Relaxed structures: Fm-3m Al(111) on Fm-3m BaF2(111)

9 cells of Al(111) on 4 of BaF2(111), with [01-1] along [10-1]; the film is strained by +3.2% and +3.2% in the plane and −2.3% along its normal. The learned potential PET-MAD placed the film on the substrate, for up to three pairs of terminations. DFT then relaxed up to 6 Å on each side of the interface, with the rest of the substrate held and the rest of the film rigid, and the same atoms of each slab alone.

The interface (Al54Ba24F48), relaxed in r2SCAN+rVV10:
126
Lattice="8.7048 0 0 -4.3524 7.5386 0 0 0 48" pbc="T T F"
F -2.176 3.768 7.352
F 2.177 3.768 7.352
F -4.352 7.537 7.352
F 0.001 7.537 7.352
Ba 2.173 1.251 8.177
Ba 6.526 1.251 8.177
Ba -0.003 5.02 8.177
Ba 4.349 5.02 8.177
F -0.001 2.509 9.084
F 4.352 2.509 9.084
F -2.177 6.278 9.084
F 2.175 6.278 9.084
F 2.177 1.258 10.821
F 6.529 1.258 10.821
F 0.001 5.028 10.821
F 4.353 5.028 10.821
Ba -0.005 2.512 11.73
Ba 4.348 2.512 11.73
Ba -2.181 6.282 11.73
Ba 2.172 6.282 11.73
F 0 0 12.632
F 4.352 0 12.632
F -2.176 3.769 12.632
F 2.176 3.769 12.632
F 0 2.513 14.408
F 4.352 2.513 14.408
F -2.176 6.282 14.408
F 2.176 6.282 14.408
Ba 0 0 15.297
Ba 4.352 0 15.297
Ba -2.176 3.769 15.297
Ba 2.176 3.769 15.297
F 2.176 1.256 16.185
F 6.529 1.256 16.185
F 0 5.026 16.185
F 4.352 5.026 16.185
F 0 0 17.962
F 4.352 0 17.962
F -2.176 3.769 17.962
F 2.176 3.769 17.962
Ba 2.176 1.256 18.851
Ba 6.529 1.256 18.851
Ba 0 5.026 18.851
Ba 4.352 5.026 18.851
F 0 2.513 19.739
F 4.352 2.513 19.739
F -2.176 6.282 19.739
F 2.176 6.282 19.739
F 2.176 1.256 21.516
F 6.529 1.256 21.516
F 0 5.026 21.516
F 4.352 5.026 21.516
Ba 0.004 2.516 22.431
Ba 4.347 2.517 22.43
Ba -2.179 6.284 22.359
Ba 2.176 6.278 22.431
F -2.177 3.796 23.262
F 2.174 3.771 23.331
F -4.333 7.528 23.267
F -0.023 7.527 23.262
F -2.183 6.289 25.001
F 6.523 1.262 25.14
F 0.185 2.627 25.178
F 4.155 2.63 25.178
F 2.173 6.068 25.178
Ba 4.394 0.035 25.852
Ba 8.646 0.037 25.864
Ba 6.521 3.72 25.854
Ba 2.168 3.776 26.202
F -0.381 5.25 27.137
F 2.175 0.809 27.158
F 4.748 5.26 27.161
Al 2.174 0.471 29.007
Al -0.67 5.42 28.989
Al 5.039 5.432 29.009
Al 5.095 0.413 29.356
Al 7.99 0.421 29.373
Al 0.726 2.938 29.427
Al 3.64 2.932 29.422
Al 6.55 2.932 29.357
Al 2.178 5.454 29.426
Al -2.157 6.28 31.461
Al 0.766 1.239 31.582
Al 3.608 1.235 31.585
Al 6.527 1.266 31.603
Al -0.73 3.824 31.58
Al 2.169 3.783 31.638
Al 5.094 3.809 31.585
Al 0.683 6.273 31.579
Al 3.669 6.269 31.582
Al -0.725 2.103 33.836
Al 2.177 2.103 33.836
Al 5.079 2.103 33.836
Al -2.175 4.616 33.836
Al 0.726 4.616 33.836
Al 3.628 4.616 33.836
Al -3.626 7.129 33.836
Al -0.725 7.129 33.836
Al 2.177 7.129 33.836
Al 2.177 0.428 36.079
Al 5.078 0.428 36.079
Al 7.98 0.428 36.079
Al 0.726 2.941 36.079
Al 3.628 2.941 36.079
Al 6.529 2.941 36.079
Al -0.725 5.454 36.079
Al 2.177 5.454 36.079
Al 5.079 5.454 36.079
Al 0.729 1.266 38.317
Al 3.631 1.266 38.317
Al 6.532 1.266 38.317
Al -0.722 3.779 38.317
Al 2.18 3.779 38.317
Al 5.081 3.779 38.317
Al -2.173 6.292 38.317
Al 0.729 6.292 38.317
Al 3.631 6.292 38.317
Al -0.721 2.098 40.591
Al 2.181 2.098 40.591
Al 5.082 2.098 40.591
Al -2.172 4.611 40.591
Al 0.73 4.611 40.591
Al 3.632 4.611 40.591
Al -3.623 7.124 40.591
Al -0.721 7.124 40.591
Al 2.181 7.124 40.591

The strained slab of Fm-3m Al(111) alone (Al54), relaxed in r2SCAN+rVV10:
54
Lattice="8.7048 0 0 -4.3524 7.5386 0 0 0 25.6" pbc="T T F"
Al 2.165 0.438 7.167
Al 5.067 0.438 7.167
Al 7.968 0.438 7.167
Al 0.714 2.951 7.167
Al 3.616 2.951 7.167
Al 6.517 2.951 7.167
Al -0.737 5.464 7.167
Al 2.165 5.464 7.167
Al 5.067 5.464 7.167
Al 0.719 1.281 9.441
Al 3.62 1.281 9.441
Al 6.522 1.281 9.441
Al -0.732 3.794 9.441
Al 2.17 3.794 9.441
Al 5.071 3.794 9.441
Al -2.183 6.307 9.441
Al 0.719 6.307 9.441
Al 3.62 6.307 9.441
Al -0.734 2.121 11.678
Al 2.168 2.121 11.678
Al 5.07 2.121 11.678
Al -2.184 4.634 11.678
Al 0.717 4.634 11.678
Al 3.619 4.634 11.678
Al -3.635 7.146 11.678
Al -0.734 7.146 11.678
Al 2.168 7.146 11.678
Al 2.168 0.446 13.921
Al 5.07 0.446 13.921
Al 7.971 0.446 13.921
Al 0.717 2.958 13.921
Al 3.619 2.958 13.921
Al 6.521 2.958 13.921
Al -0.734 5.471 13.921
Al 2.168 5.471 13.921
Al 5.07 5.471 13.921
Al 0.72 1.283 16.159
Al 3.622 1.283 16.159
Al 6.523 1.283 16.159
Al -0.731 3.796 16.159
Al 2.171 3.796 16.159
Al 5.073 3.796 16.159
Al -2.181 6.309 16.159
Al 0.72 6.309 16.159
Al 3.622 6.309 16.159
Al -0.73 2.115 18.433
Al 2.172 2.115 18.433
Al 5.074 2.115 18.433
Al -2.18 4.628 18.433
Al 0.721 4.628 18.433
Al 3.623 4.628 18.433
Al -3.631 7.141 18.433
Al -0.73 7.141 18.433
Al 2.172 7.141 18.433
